Relaxed structures from a DFT study of gaseous Ru(C2Me2)(CO)4; name: (2-butyne)tetracarbonylruthenium

They can include metastable forms and fragments. An ion may have rearranged or come apart. Learned potentials proposed many of the starting structures.

The neutral form of Ru(C2Me2)(CO)4 (8 C, 6 H, 4 O and 1 Ru atoms, singlet), relaxed in ωB97X-D3(BJ):
19
pbc="F F F"
Ru 0.191 0.397 -1.107
C 1.05 -1.93 1.221
C 0.287 -0.754 0.739
C -0.574 0.164 0.919
C -1.568 0.863 1.768
H 0.773 -2.185 2.257
H 0.859 -2.807 0.582
H 2.133 -1.734 1.186
H -2.564 0.847 1.298
H -1.291 1.92 1.904
H -1.642 0.39 2.761
C 1.429 -0.33 -2.409
O 2.161 -0.764 -3.172
C -1.227 -0.841 -1.606
O -2.06 -1.582 -1.834
C 1.553 1.519 -0.284
O 2.334 2.149 0.253
C -0.668 1.898 -1.983
O -1.179 2.783 -2.495

The cation of Ru(C2Me2)(CO)4 (8 C, 6 H, 4 O and 1 Ru atoms, charge +1, doublet), relaxed in ωB97X-D3(BJ):
19
pbc="F F F"
Ru -0.076 0.64 -0.948
C -1.314 0.895 2.11
C -0.464 -0.025 1.333
C 0.259 -0.932 0.913
C 1.078 -2.146 0.747
H -1.447 0.477 3.12
H -0.848 1.887 2.203
H -2.306 1.011 1.649
H 2.119 -1.896 0.497
H 0.669 -2.8 -0.037
H 1.073 -2.7 1.698
C 1.13 -0.518 -1.992
O 1.818 -1.164 -2.613
C -1.708 -0.392 -1.417
O -2.623 -1.006 -1.659
C 1.391 1.764 -0.221
O 2.231 2.373 0.221
C -0.405 1.906 -2.375
O -0.578 2.627 -3.229

The anion of Ru(C2Me2)(CO)4 (8 C, 6 H, 4 O and 1 Ru atoms, charge -1, doublet), relaxed in ωB97X-D3(BJ):
19
pbc="F F F"
Ru 0.627 0.877 -2.188
C -0.483 -2.755 1.654
C -0.637 -1.3 1.778
C -0.742 -0.096 1.833
C -0.853 1.367 1.858
H -0.675 -3.264 2.612
H -1.18 -3.153 0.9
H 0.534 -3.005 1.317
H -1.654 1.704 1.183
H 0.085 1.828 1.514
H -1.074 1.732 2.874
C 1.994 0.774 -3.532
O 2.83 0.704 -4.335
C 0.588 -0.95 -1.735
O 0.637 -2.046 -1.351
C 1.472 2.077 -1.008
O 2.01 2.697 -0.183
C -1.191 1.283 -1.743
O -2.289 1.526 -1.448
